Relaxed structures from a DFT study of Mn substituting for Si at the (011) twin boundary in MnP-type NiSi

They can include metastable forms and reference structures, such as a clean host or a free molecule. Learned potentials proposed many of the starting structures, and made any amorphous part.

A periodic cell (MnNi48Si47, net moment 4.7 μB), relaxed in r2SCAN:
96
Lattice="10.2221 0 0 0 10.034 0 0 0 11.1379" pbc="T T T"
Si 0.865 4.183 0.432
Si 5.973 4.177 0.444
Si 0.866 7.521 0.433
Si 5.972 7.527 0.444
Si 5.994 0.835 0.462
Mn 0.846 0.836 0.651
Ni 2.52 2.628 1.042
Ni 2.474 5.851 1.04
Ni 7.559 5.852 1.035
Ni 2.52 9.079 1.042
Ni 7.567 9.177 1.05
Ni 7.566 2.527 1.05
Ni 5.034 2.511 1.719
Ni 5.028 5.853 1.724
Ni 10.135 5.852 1.72
Ni 5.034 9.194 1.719
Ni 10.042 2.693 1.793
Ni 10.042 9.013 1.792
Si 3.369 0.837 2.215
Si 8.568 0.835 2.271
Si 3.443 4.21 2.341
Si 3.442 7.495 2.34
Si 8.479 4.234 2.353
Si 8.479 7.471 2.353
Si 1.574 2.529 3.195
Si 6.7 2.493 3.241
Si 1.602 5.853 3.248
Si 1.574 9.176 3.194
Si 6.7 9.212 3.24
Si 6.684 5.853 3.265
Ni 0.002 0.836 3.79
Ni 5.063 0.835 3.797
Ni 5.106 4.176 3.846
Ni 5.105 7.529 3.846
Ni 10.201 4.23 3.86
Ni 10.201 7.476 3.859
Ni 2.527 0.835 4.467
Ni 7.668 0.835 4.495
Ni 2.545 4.17 4.517
Ni 7.642 4.172 4.528
Ni 2.545 7.535 4.517
Ni 7.642 7.534 4.528
Si 4.135 2.493 5.091
Si 9.268 2.512 5.08
Si 4.143 5.853 5.105
Si 9.239 5.853 5.137
Si 4.135 9.212 5.092
Si 9.269 9.194 5.08
Si 0.865 0.836 6.006
Si 5.971 0.835 5.995
Si 0.863 4.187 6.033
Si 5.967 4.175 6.042
Si 0.863 7.518 6.032
Si 5.966 7.53 6.042
Ni 2.461 2.5 6.614
Ni 7.58 2.496 6.602
Ni 2.467 5.853 6.615
Ni 7.561 5.854 6.627
Ni 2.461 9.205 6.614
Ni 7.581 9.207 6.602
Ni 5.02 2.494 7.288
Ni 10.138 2.507 7.284
Ni 5.02 5.852 7.301
Ni 10.126 5.853 7.307
Ni 5.02 9.211 7.288
Ni 10.139 9.198 7.284
Si 3.419 0.836 7.886
Si 8.539 0.835 7.876
Si 3.417 4.172 7.876
Si 8.528 4.173 7.875
Si 3.418 7.534 7.876
Si 8.528 7.533 7.877
Si 1.576 2.488 8.838
Si 6.71 2.498 8.8
Si 1.596 5.852 8.802
Si 6.707 5.853 8.82
Si 1.576 9.217 8.839
Si 6.71 9.206 8.8
Ni 5.12 0.835 9.394
Ni 10.194 0.836 9.386
Ni 5.108 4.175 9.386
Ni 10.209 4.194 9.385
Ni 5.107 7.529 9.386
Ni 10.209 7.512 9.385
Ni 2.592 0.837 10.055
Ni 7.67 0.836 10.08
Ni 2.553 4.19 10.062
Ni 7.663 4.163 10.073
Ni 2.553 7.516 10.063
Ni 7.663 7.543 10.073
Si 4.159 2.507 10.657
Si 9.29 2.509 10.694
Si 4.162 5.853 10.657
Si 9.246 5.853 10.66
Si 4.158 9.198 10.656
Si 9.291 9.197 10.694

A periodic cell (MnNi80Si79, net moment 4.7 μB), relaxed in r2SCAN with the first 24 atoms held:
160
Lattice="5.111 6.4961 0 -5.111 6.4961 0 0 0 28.746" pbc="T T T"
Ni 1.278 2.086 0
Ni -1.278 2.733 0
Ni -1.278 5.334 0
Ni 3.833 5.334 0
Ni -3.833 5.981 0
Ni 1.278 5.981 0
Ni 1.278 8.582 0
Ni -1.278 9.229 0
Si -0.401 0.762 0.951
Si 0.401 4.01 0.951
Si -0.401 7.258 0.951
Si 0.401 10.507 0.951
Si -2.846 5.54 1.96
Si 2.265 5.54 1.96
Si -2.265 8.788 1.96
Si 2.846 8.788 1.96
Si -0.291 2.292 26.787
Si 0.291 5.54 26.787
Si -0.291 8.788 26.787
Si 0.291 12.036 26.787
Si -2.956 4.011 27.796
Si 2.155 4.01 27.796
Si -2.155 7.258 27.796
Si 2.956 7.258 27.796
Ni -1.218 4.21 2.684
Ni -3.895 7.459 2.683
Ni 1.218 7.459 2.687
Ni -1.22 10.707 2.686
Ni 1.315 3.662 3.069
Ni -1.317 6.908 3.068
Ni 3.793 6.909 3.069
Ni 1.313 10.157 3.068
Si -0.347 2.341 3.841
Si 0.345 5.589 3.842
Si -0.352 8.838 3.839
Si 0.342 12.085 3.838
Si -2.189 3.979 4.784
Si 2.919 3.986 4.789
Si -2.928 7.23 4.786
Si 2.188 7.233 4.79
Ni 1.238 2.684 5.585
Ni -1.247 5.926 5.579
Ni 3.865 5.927 5.59
Ni 1.234 9.183 5.577
Ni -1.319 2.099 5.924
Ni -3.801 5.341 5.916
Ni 1.312 5.347 5.929
Ni -1.33 8.598 5.922
Si 0.362 0.797 6.692
Si -0.356 4.04 6.703
Si 0.343 7.296 6.68
Si -0.368 10.534 6.709
Si -2.2 5.657 7.652
Si 2.911 5.655 7.672
Si -2.929 8.929 7.673
Si 2.179 8.892 7.654
Ni -1.257 7.615 8.444
Ni 3.871 7.609 8.43
Ni 1.245 10.84 8.432
Ni 1.23 4.36 8.487
Ni 1.295 7.018 8.733
Ni -1.327 3.746 8.762
Ni -3.784 7.029 8.763
Ni -1.316 10.263 8.797
Si -0.435 5.716 9.52
Si -0.332 12.224 9.502
Si 0.351 2.452 9.607
Si 0.374 8.951 9.584
Si -2.905 4.075 10.533
Si -2.225 7.35 10.543
Si 2.882 7.308 10.519
Si 2.183 4.048 10.574
Ni 1.147 5.996 11.113
Ni -1.254 2.744 11.325
Ni -3.868 6.01 11.297
Ni -1.227 9.252 11.308
Ni 3.825 5.398 11.491
Ni 1.299 2.187 11.726
Ni -1.356 5.464 11.665
Ni 1.347 8.7 11.695
Si -0.356 0.798 12.433
Si 0.289 4.148 12.41
Si -0.263 7.365 12.424
Si 0.266 10.637 12.447
Mn 2.166 5.795 13.305
Si -2.938 5.71 13.413
Si -2.135 8.988 13.441
Si 2.945 8.895 13.461
Ni 1.251 3.691 14.399
Ni -1.268 4.375 14.356
Ni -1.261 6.989 14.389
Ni -3.799 7.629 14.368
Ni 1.307 10.256 14.386
Ni 3.909 7.024 14.486
Ni 1.263 7.711 14.542
Ni -1.233 10.864 14.499
Si 0.429 5.702 15.31
Si 0.455 12.214 15.34
Si -0.395 2.473 15.361
Si -0.4 8.966 15.365
Si -2.818 4.195 16.341
Si 2.282 4.231 16.305
Si -2.269 7.45 16.333
Si 2.834 7.462 16.362
Ni 3.912 5.551 17.046
Ni 1.236 2.311 17.058
Ni -1.202 5.539 17.063
Ni 1.22 8.786 17.098
Ni -1.308 2.837 17.482
Ni -3.771 6.082 17.468
Ni 1.317 6.077 17.469
Ni -1.315 9.34 17.457
Si -0.321 0.909 18.223
Si 0.352 4.157 18.228
Si -0.345 7.406 18.227
Si 0.349 10.657 18.226
Si -2.172 5.758 19.173
Si 2.938 5.761 19.157
Si -2.917 9.008 19.168
Si 2.189 9.01 19.188
Ni -1.233 3.809 19.981
Ni -3.858 7.057 19.977
Ni 1.25 7.057 19.975
Ni -1.236 10.308 19.971
Ni 1.326 4.4 20.302
Ni -1.311 7.645 20.307
Ni 3.805 7.644 20.301
Ni 1.323 10.897 20.307
Si 0.376 2.449 21.079
Si -0.358 5.697 21.084
Si 0.369 8.947 21.083
Si -0.361 12.193 21.08
Si 2.924 4.065 22.048
Si 2.2 7.316 22.05
Si -2.189 4.067 22.053
Si -2.91 7.314 22.053
Ni -1.231 2.119 22.821
Ni -3.869 5.367 22.821
Ni 1.244 5.368 22.822
Ni -1.233 8.614 22.825
Ni 1.32 2.704 23.161
Ni -1.309 5.951 23.165
Ni 3.801 5.952 23.16
Ni 1.318 9.199 23.164
Si 0.373 0.754 23.959
Si -0.363 4.001 23.96
Si 0.373 7.25 23.961
Si -0.365 10.498 23.96
Si -2.901 5.595 24.906
Si 2.212 5.595 24.905
Si -2.207 8.844 24.906
Si 2.904 8.843 24.904
Ni 1.241 3.666 25.678
Ni -1.238 6.914 25.678
Ni 3.874 6.914 25.677
Ni 1.241 10.162 25.678
Ni -1.336 4.213 26.062
Ni -3.772 7.462 26.064
Ni 1.339 7.461 26.064
Ni -1.337 10.71 26.062

A periodic cell (MnNi80Si79, net moment 4.7 μB), relaxed in r2SCAN with the first 24 atoms held:
160
Lattice="5.111 6.4961 0 -5.111 6.4961 0 0 0 28.746" pbc="T T T"
Ni 1.278 2.086 0
Ni -1.278 2.733 0
Ni -1.278 5.334 0
Ni 3.833 5.334 0
Ni -3.833 5.981 0
Ni 1.278 5.981 0
Ni 1.278 8.582 0
Ni -1.278 9.229 0
Si -0.401 0.762 0.951
Si 0.401 4.01 0.951
Si -0.401 7.258 0.951
Si 0.401 10.507 0.951
Si -2.846 5.54 1.96
Si 2.265 5.54 1.96
Si -2.265 8.788 1.96
Si 2.846 8.788 1.96
Si -0.291 2.292 26.787
Si 0.291 5.54 26.787
Si -0.291 8.788 26.787
Si 0.291 12.036 26.787
Si -2.956 4.011 27.796
Si 2.155 4.01 27.796
Si -2.155 7.258 27.796
Si 2.956 7.258 27.796
Ni -1.22 4.209 2.687
Ni -3.894 7.458 2.686
Ni 1.219 7.457 2.684
Ni -1.219 10.706 2.684
Ni 1.314 3.66 3.071
Ni -1.318 6.908 3.071
Ni 3.795 6.908 3.068
Ni 1.315 10.156 3.068
Si -0.348 2.339 3.845
Si 0.344 5.589 3.839
Si -0.346 8.836 3.835
Si 0.343 12.083 3.842
Si -2.191 3.978 4.79
Si 2.925 3.976 4.787
Si -2.932 7.223 4.79
Si 2.19 7.225 4.787
Ni 1.24 2.676 5.587
Ni -1.248 5.926 5.588
Ni 3.87 5.923 5.59
Ni 1.237 9.172 5.581
Ni -1.32 2.093 5.929
Ni -3.802 5.337 5.925
Ni 1.319 5.337 5.915
Ni -1.318 8.583 5.911
Si 0.356 0.789 6.706
Si -0.362 4.039 6.693
Si 0.364 7.282 6.681
Si -0.367 10.525 6.704
Si -2.204 5.645 7.669
Si 2.923 5.65 7.669
Si -2.914 8.895 7.662
Si 2.175 8.898 7.666
Ni 1.243 4.348 8.425
Ni -1.233 7.584 8.412
Ni 3.863 7.602 8.45
Ni 1.224 10.846 8.447
Ni -1.326 3.76 8.755
Ni -3.807 7.017 8.783
Ni 1.306 6.998 8.757
Ni -1.322 10.256 8.783
Si 0.363 2.485 9.566
Si -0.346 5.677 9.59
Si 0.36 8.944 9.58
Si -0.382 12.202 9.592
Si -2.922 4.096 10.524
Si -2.171 7.319 10.48
Si 2.865 7.322 10.513
Si 2.182 4.083 10.555
Ni -1.3 2.734 11.199
Ni -3.887 6.013 11.284
Ni 1.246 6.033 11.3
Ni -1.23 9.273 11.291
Ni 1.412 2.106 11.554
Ni -1.388 5.517 11.625
Ni 3.764 5.493 11.703
Ni 1.313 8.729 11.692
Si -0.296 0.952 12.366
Si -0.292 7.373 12.411
Si 0.279 10.653 12.417
Mn 0.26 4.041 12.529
Si -2.931 5.696 13.406
Si 2.129 5.674 13.445
Si -2.186 8.98 13.39
Si 2.991 9.045 13.377
Ni 3.825 7.002 14.338
Ni -3.845 7.65 14.283
Ni -1.282 6.991 14.377
Ni 1.298 7.657 14.362
Ni 1.268 10.251 14.383
Ni -1.253 10.89 14.366
Ni 1.365 3.71 14.581
Ni -1.336 4.403 14.558
Si -0.392 2.45 15.303
Si 0.414 5.723 15.325
Si -0.402 8.961 15.313
Si 0.401 12.246 15.299
Si -2.281 7.481 16.316
Si 2.839 7.465 16.304
Si -2.888 4.228 16.364
Si 2.299 4.257 16.446
Ni -1.226 5.556 17.049
Ni 1.222 2.329 17.053
Ni 3.923 5.577 17.086
Ni 1.219 8.792 17.069
Ni -1.316 2.856 17.424
Ni -3.796 6.111 17.439
Ni 1.325 6.117 17.468
Ni -1.296 9.34 17.46
Si -0.333 0.95 18.218
Si 0.333 4.186 18.228
Si -0.349 7.41 18.221
Si 0.355 10.671 18.227
Si -2.191 5.772 19.158
Si 2.934 5.782 19.179
Si -2.925 9.027 19.161
Si 2.193 9.018 19.163
Ni -1.241 3.826 19.967
Ni -3.867 7.073 19.968
Ni 1.244 7.072 19.971
Ni -1.238 10.322 19.972
Ni 1.317 4.411 20.31
Ni -1.318 7.66 20.294
Ni 3.799 7.664 20.3
Ni 1.321 10.903 20.308
Si 0.367 2.462 21.077
Si -0.366 5.713 21.078
Si 0.367 8.954 21.079
Si -0.359 12.209 21.081
Si -2.19 4.072 22.049
Si 2.922 4.076 22.05
Si -2.915 7.321 22.045
Si 2.197 7.321 22.047
Ni -1.235 2.125 22.822
Ni -3.871 5.374 22.821
Ni 1.239 5.375 22.822
Ni -1.237 8.622 22.819
Ni 1.316 2.711 23.157
Ni -1.314 5.957 23.161
Ni 3.799 5.957 23.162
Ni 1.316 9.205 23.161
Si 0.371 0.761 23.958
Si -0.368 4.007 23.959
Si 0.37 7.256 23.959
Si -0.367 10.503 23.959
Si -2.901 5.597 24.905
Si 2.21 5.597 24.905
Si -2.208 8.845 24.902
Si 2.903 8.845 24.904
Ni 1.24 3.668 25.676
Ni -1.239 6.916 25.678
Ni 3.873 6.916 25.678
Ni 1.24 10.163 25.678
Ni -1.337 4.215 26.063
Ni -3.772 7.463 26.062
Ni 1.338 7.463 26.063
Ni -1.337 10.711 26.063

A slab (MnNi80Si79, net moment 5 μB), relaxed in r2SCAN with the first 24 atoms held:
160
Lattice="5.111 6.4961 0 -5.111 6.4961 0 0 0 40.47" pbc="T T F"
Si -0.293 2.347 19.711
Si 0.298 5.595 19.711
Si -0.293 8.843 19.711
Si 0.298 12.091 19.711
Si -2.95 4.055 20.719
Si 2.161 4.055 20.719
Si -2.156 7.303 20.719
Si 2.955 7.303 20.719
Ni 1.278 2.13 21.662
Ni -1.276 2.772 21.68
Ni -1.273 5.379 21.662
Ni 3.838 5.378 21.662
Ni -3.829 6.02 21.68
Ni 1.282 6.02 21.68
Ni 1.278 8.627 21.662
Ni -1.276 9.268 21.68
Si -0.399 0.802 22.62
Si 0.404 4.05 22.62
Si -0.399 7.298 22.62
Si 0.404 10.546 22.62
Si -2.842 5.568 23.636
Si 2.269 5.568 23.636
Si -2.263 8.816 23.636
Si 2.848 8.816 23.636
Mn 2.117 5.729 6.181
Si -2.949 5.689 6.532
Si 2.915 8.816 6.542
Si -2.181 8.993 6.548
Ni -1.274 7.003 7.271
Ni 1.297 10.23 7.283
Ni 1.24 3.69 7.356
Ni 3.867 6.979 7.37
Ni -1.34 4.347 7.461
Ni -3.754 7.602 7.537
Ni -1.347 10.859 7.549
Ni 1.31 7.64 7.621
Si 0.367 5.66 8.149
Si -0.366 2.421 8.234
Si -0.36 8.949 8.22
Si 0.367 12.152 8.214
Si -2.863 4.194 9.253
Si 2.223 4.217 9.262
Si -2.213 7.442 9.264
Si 2.89 7.473 9.289
Ni 1.241 2.276 10.032
Ni -1.222 5.512 10.026
Ni 3.884 5.531 10.012
Ni 1.227 8.777 10.048
Ni 1.303 6.104 10.312
Ni -1.302 2.849 10.38
Ni -3.79 6.09 10.352
Ni -1.306 9.346 10.351
Si -0.346 0.905 11.135
Si 0.371 4.169 11.136
Si -0.354 7.407 11.13
Si 0.352 10.663 11.131
Si -2.196 5.798 12.09
Si 2.908 5.794 12.078
Si -2.907 9.051 12.095
Si 2.197 9.055 12.105
Ni -1.233 3.86 12.885
Ni -3.866 7.106 12.886
Ni 1.244 7.104 12.879
Ni -1.237 10.353 12.891
Ni 1.323 4.44 13.222
Ni -1.312 7.688 13.211
Ni 3.797 7.689 13.21
Ni 1.317 10.945 13.21
Si 0.367 2.495 13.998
Si -0.356 5.745 13.998
Si 0.366 8.996 13.998
Si -0.364 12.242 13.995
Si -2.195 4.113 14.962
Si 2.92 4.113 14.97
Si -2.911 7.36 14.965
Si 2.197 7.359 14.961
Ni -1.237 2.167 15.736
Ni -3.871 5.416 15.737
Ni 1.241 5.414 15.742
Ni -1.235 8.662 15.741
Ni 1.317 2.748 16.085
Ni -1.311 5.996 16.084
Ni 3.799 5.998 16.083
Ni 1.317 9.243 16.085
Si 0.369 0.801 16.876
Si -0.365 4.048 16.876
Si 0.37 7.296 16.878
Si -0.363 10.546 16.877
Si -2.903 5.647 17.824
Si 2.209 5.648 17.827
Si -2.202 8.897 17.826
Si 2.908 8.895 17.825
Ni 1.242 3.716 18.601
Ni -1.237 6.964 18.601
Ni 3.874 6.965 18.6
Ni 1.243 10.213 18.601
Ni -1.334 4.27 18.976
Ni -3.773 7.518 18.977
Ni 1.339 7.518 18.98
Ni -1.333 10.766 18.979
Ni -1.215 4.238 24.355
Ni -3.89 7.486 24.355
Ni 1.221 7.486 24.355
Ni -1.215 10.734 24.355
Ni 1.318 3.692 24.743
Ni -1.312 6.94 24.743
Ni 3.799 6.94 24.743
Ni 1.318 10.188 24.743
Si -0.34 2.37 25.515
Si 0.346 5.619 25.515
Si -0.34 8.867 25.515
Si 0.346 12.115 25.516
Si -2.186 4.018 26.464
Si 2.925 4.018 26.464
Si -2.92 7.266 26.464
Si 2.191 7.266 26.464
Ni 1.243 2.715 27.267
Ni -1.238 5.963 27.267
Ni 3.873 5.963 27.267
Ni 1.243 9.211 27.267
Ni -1.315 2.132 27.596
Ni -3.79 5.38 27.596
Ni 1.321 5.38 27.596
Ni -1.315 8.628 27.596
Si 0.357 0.826 28.376
Si -0.351 4.075 28.376
Si 0.357 7.322 28.376
Si -0.351 10.571 28.376
Si -2.192 5.675 29.345
Si 2.919 5.675 29.345
Si -2.913 8.923 29.345
Si 2.198 8.923 29.345
Ni 1.252 4.366 30.131
Ni -1.246 7.614 30.131
Ni 3.865 7.614 30.131
Ni 1.252 10.862 30.131
Ni -1.32 3.785 30.439
Ni -3.785 7.033 30.439
Ni 1.326 7.033 30.439
Ni -1.32 10.281 30.439
Si 0.339 2.473 31.21
Si -0.334 5.721 31.21
Si 0.34 8.969 31.21
Si -0.334 12.217 31.21
Si -2.899 3.955 32.262
Si 2.212 3.955 32.261
Si -2.207 7.202 32.262
Si 2.904 7.203 32.262
Ni -1.206 2.643 32.953
Ni -3.9 5.891 32.953
Ni 1.211 5.891 32.953
Ni -1.206 9.139 32.952
Ni 1.278 2.008 33.189
Ni -1.273 5.256 33.189
Ni 3.838 5.256 33.189
Ni 1.278 8.504 33.189
Si -0.401 0.706 33.965
Si 0.406 3.954 33.965
Si -0.401 7.202 33.965
Si 0.406 10.45 33.965

A slab (MnNi80Si79, net moment 4.7 μB), relaxed in r2SCAN with the first 24 atoms held:
160
Lattice="5.111 6.4961 0 -5.111 6.4961 0 0 0 40.47" pbc="T T F"
Si -0.293 2.347 19.711
Si 0.298 5.595 19.711
Si -0.293 8.843 19.711
Si 0.298 12.091 19.711
Si -2.95 4.055 20.719
Si 2.161 4.055 20.719
Si -2.156 7.303 20.719
Si 2.955 7.303 20.719
Ni 1.278 2.13 21.662
Ni -1.276 2.772 21.68
Ni -1.273 5.379 21.662
Ni 3.838 5.378 21.662
Ni -3.829 6.02 21.68
Ni 1.282 6.02 21.68
Ni 1.278 8.627 21.662
Ni -1.276 9.268 21.68
Si -0.399 0.802 22.62
Si 0.404 4.05 22.62
Si -0.399 7.298 22.62
Si 0.404 10.546 22.62
Si -2.842 5.568 23.636
Si 2.269 5.568 23.636
Si -2.263 8.816 23.636
Si 2.848 8.816 23.636
Si -2.956 5.714 6.501
Si 2.155 5.714 6.501
Si -2.151 8.962 6.502
Si 2.96 8.962 6.502
Ni 1.283 3.767 7.285
Ni -1.279 7.015 7.284
Ni 3.832 7.015 7.284
Ni 1.283 10.263 7.285
Ni -1.343 4.404 7.513
Ni -3.764 7.652 7.512
Ni 1.347 7.652 7.512
Ni -1.343 10.9 7.513
Si -0.347 2.466 8.21
Si 0.352 5.715 8.21
Si -0.347 8.963 8.21
Si 0.352 12.211 8.21
Si -2.886 4.228 9.26
Si 2.225 4.228 9.26
Si -2.221 7.476 9.26
Si 2.89 7.476 9.26
Ni 1.233 2.294 10.026
Ni -1.228 5.542 10.026
Ni 3.883 5.542 10.026
Ni 1.233 8.79 10.026
Ni -1.305 2.869 10.343
Ni -3.802 6.117 10.344
Ni 1.31 6.117 10.344
Ni -1.305 9.365 10.344
Si -0.355 0.932 11.129
Si 0.36 4.18 11.128
Si -0.356 7.428 11.128
Si 0.36 10.676 11.128
Si -2.197 5.82 12.092
Si 2.914 5.82 12.092
Si -2.909 9.067 12.092
Si 2.202 9.067 12.092
Ni -1.237 3.876 12.881
Ni -3.87 7.124 12.881
Ni 1.241 7.124 12.88
Ni -1.236 10.372 12.88
Ni 1.318 4.46 13.208
Ni -1.314 7.708 13.208
Ni 3.797 7.708 13.208
Ni 1.319 10.956 13.208
Si 0.365 2.516 13.998
Si -0.36 5.764 13.997
Si 0.365 9.012 13.998
Si -0.36 12.26 13.997
Si -2.194 4.122 14.961
Si 2.917 4.122 14.961
Si -2.913 7.37 14.961
Si 2.198 7.369 14.961
Ni -1.236 2.176 15.736
Ni -3.87 5.424 15.737
Ni 1.241 5.424 15.737
Ni -1.236 8.672 15.737
Ni 1.317 2.756 16.085
Ni -1.312 6.004 16.084
Ni 3.799 6.004 16.084
Ni 1.317 9.252 16.084
Si 0.368 0.809 16.876
Si -0.364 4.056 16.876
Si 0.369 7.305 16.876
Si -0.364 10.553 16.876
Si -2.904 5.649 17.825
Si 2.207 5.649 17.824
Si -2.203 8.898 17.824
Si 2.908 8.898 17.824
Ni 1.242 3.718 18.6
Ni -1.238 6.966 18.6
Ni 3.874 6.966 18.6
Ni 1.242 10.214 18.6
Ni -1.334 4.271 18.977
Ni -3.772 7.519 18.978
Ni 1.339 7.519 18.977
Ni -1.334 10.767 18.976
Ni -1.212 4.24 24.351
Ni -3.887 7.488 24.355
Ni 1.218 7.488 24.361
Ni -1.217 10.732 24.355
Ni 1.316 3.689 24.736
Ni -1.309 6.939 24.744
Ni 3.795 6.939 24.737
Ni 1.318 10.188 24.749
Si -0.343 2.367 25.502
Si 0.349 5.617 25.525
Si -0.342 8.867 25.532
Si 0.347 12.119 25.507
Si -2.171 4.017 26.463
Si 2.912 4.009 26.462
Si -2.913 7.263 26.469
Si 2.185 7.265 26.468
Ni 1.228 2.698 27.247
Ni 3.868 5.961 27.235
Ni -1.229 5.965 27.27
Ni 1.255 9.215 27.275
Ni -1.308 2.121 27.579
Ni -3.781 5.381 27.575
Ni 1.33 5.383 27.61
Ni -1.317 8.638 27.619
Si 0.316 0.786 28.411
Si -0.346 4.068 28.384
Si 0.363 7.322 28.397
Si -0.354 10.598 28.351
Si -2.186 5.683 29.345
Si -2.971 8.889 29.316
Si 2.24 8.9 29.34
Si 2.97 5.677 29.375
Ni 1.289 10.826 30.017
Ni 1.25 4.378 30.127
Ni -1.249 7.603 30.128
Ni 3.864 7.619 30.174
Ni -1.399 10.17 30.299
Ni -3.769 7.053 30.428
Ni -1.303 3.806 30.456
Ni 1.338 7.055 30.462
Si 0.348 2.475 31.22
Si -0.333 5.744 31.214
Si 0.336 9.034 31.155
Mn -0.328 12.042 31.456
Si -2.955 4.109 32.221
Si 2.265 4.059 32.236
Si -2.242 7.244 32.267
Si 2.916 7.245 32.3
Ni -1.236 2.743 32.948
Ni -1.204 9.217 32.896
Ni 1.208 5.967 32.958
Ni 1.276 8.581 33.148
Ni 1.302 2.1 33.206
Ni -1.277 5.324 33.197
Ni -3.832 5.975 33.303
Ni 3.709 5.338 33.574
Si -0.411 0.837 33.929
Si 0.423 4.046 33.938
Si -0.407 7.282 33.925
Si 0.375 10.49 33.952

A slab (MnNi80Si79, net moment 4.5 μB), relaxed in r2SCAN with the first 24 atoms held:
160
Lattice="5.111 6.4961 0 -5.111 6.4961 0 0 0 40.47" pbc="T T F"
Si -0.293 2.347 19.711
Si 0.298 5.595 19.711
Si -0.293 8.843 19.711
Si 0.298 12.091 19.711
Si -2.95 4.055 20.719
Si 2.161 4.055 20.719
Si -2.156 7.303 20.719
Si 2.955 7.303 20.719
Ni 1.278 2.13 21.662
Ni -1.276 2.772 21.68
Ni -1.273 5.379 21.662
Ni 3.838 5.378 21.662
Ni -3.829 6.02 21.68
Ni 1.282 6.02 21.68
Ni 1.278 8.627 21.662
Ni -1.276 9.268 21.68
Si -0.399 0.802 22.62
Si 0.404 4.05 22.62
Si -0.399 7.298 22.62
Si 0.404 10.546 22.62
Si -2.842 5.568 23.636
Si 2.269 5.568 23.636
Si -2.263 8.816 23.636
Si 2.848 8.816 23.636
Si 2.227 5.841 6.508
Si -3.028 5.875 6.458
Si -2.144 9.025 6.468
Si 3.011 9.038 6.663
Ni 1.339 3.901 7.056
Ni -1.249 7.113 7.219
Ni 1.263 10.351 7.228
Ni -1.414 4.573 7.258
Ni 3.862 7.091 7.304
Ni -3.746 7.72 7.505
Ni 1.363 7.707 7.526
Ni -1.315 10.961 7.481
Si 0.327 5.714 8.104
Si -0.338 9.024 8.192
Si 0.364 12.276 8.217
Mn -0.298 2.754 8.414
Si 2.171 4.096 9.16
Si -2.81 4.17 9.194
Si -2.192 7.443 9.222
Si 2.927 7.51 9.285
Ni -1.196 5.487 10
Ni 3.838 5.492 9.987
Ni 1.221 8.781 10.027
Ni 1.318 2.19 10.17
Ni -3.764 6.07 10.329
Ni 1.307 6.068 10.27
Ni -1.288 9.33 10.333
Ni -1.393 2.83 10.574
Si -0.356 0.866 11.083
Si 0.372 4.123 11.122
Si -0.334 7.386 11.115
Si 0.355 10.667 11.099
Si -2.171 5.784 12.079
Si 2.893 5.789 12.054
Si -2.863 9.066 12.151
Si 2.13 9.052 12.154
Ni -3.857 7.11 12.848
Ni -1.246 3.856 12.933
Ni 1.235 7.086 12.903
Ni -1.216 10.371 12.889
Ni 1.328 4.447 13.218
Ni -1.297 7.678 13.216
Ni 3.797 7.7 13.165
Ni 1.308 10.958 13.203
Si 0.372 2.494 13.989
Si -0.364 5.731 14.008
Si 0.361 9 14.011
Si -0.363 12.271 13.985
Si -2.912 7.359 14.945
Si -2.209 4.125 14.978
Si 2.924 4.119 14.963
Si 2.209 7.365 14.96
Ni -1.234 2.177 15.726
Ni -3.879 5.425 15.739
Ni 1.245 5.421 15.737
Ni -1.238 8.665 15.745
Ni 1.32 2.748 16.081
Ni -1.315 6.006 16.091
Ni 3.801 6.004 16.081
Ni 1.315 9.246 16.093
Si 0.368 0.809 16.873
Si -0.358 4.056 16.873
Si 0.371 7.298 16.88
Si -0.365 10.551 16.879
Si -2.906 5.65 17.826
Si 2.21 5.649 17.824
Si -2.203 8.897 17.827
Si 2.911 8.896 17.821
Ni 1.243 3.717 18.6
Ni -1.238 6.965 18.601
Ni 3.875 6.966 18.601
Ni 1.244 10.212 18.602
Ni -1.332 4.27 18.975
Ni -3.773 7.52 18.977
Ni 1.34 7.519 18.98
Ni -1.335 10.767 18.98
Ni -1.215 4.238 24.356
Ni -3.89 7.486 24.355
Ni 1.221 7.486 24.355
Ni -1.215 10.735 24.355
Ni 1.318 3.692 24.743
Ni -1.312 6.94 24.743
Ni 3.799 6.94 24.743
Ni 1.318 10.188 24.743
Si -0.339 2.37 25.515
Si 0.346 5.619 25.516
Si -0.339 8.866 25.515
Si 0.346 12.115 25.516
Si -2.186 4.018 26.465
Si 2.925 4.018 26.464
Si -2.919 7.266 26.464
Si 2.192 7.266 26.464
Ni 1.244 2.715 27.267
Ni -1.238 5.963 27.267
Ni 3.873 5.963 27.267
Ni 1.244 9.211 27.267
Ni -1.315 2.132 27.596
Ni -3.79 5.38 27.596
Ni 1.321 5.38 27.596
Ni -1.315 8.628 27.596
Si 0.357 0.826 28.376
Si -0.351 4.074 28.376
Si 0.357 7.322 28.376
Si -0.351 10.571 28.376
Si -2.192 5.675 29.345
Si 2.919 5.675 29.345
Si -2.913 8.923 29.345
Si 2.198 8.923 29.345
Ni 1.252 4.366 30.131
Ni -1.246 7.614 30.131
Ni 3.865 7.614 30.131
Ni 1.252 10.862 30.131
Ni -1.32 3.785 30.439
Ni -3.785 7.033 30.439
Ni 1.326 7.033 30.439
Ni -1.32 10.281 30.439
Si 0.34 2.473 31.21
Si -0.333 5.721 31.21
Si 0.34 8.969 31.21
Si -0.333 12.217 31.21
Si -2.898 3.955 32.262
Si 2.213 3.955 32.262
Si -2.207 7.203 32.262
Si 2.904 7.202 32.262
Ni -1.206 2.643 32.953
Ni -3.899 5.891 32.953
Ni 1.212 5.891 32.953
Ni -1.206 9.139 32.953
Ni 1.279 2.008 33.189
Ni -1.272 5.256 33.189
Ni 3.839 5.256 33.189
Ni 1.279 8.504 33.189
Si -0.4 0.706 33.965
Si 0.406 3.954 33.965
Si -0.4 7.202 33.965
Si 0.406 10.45 33.965
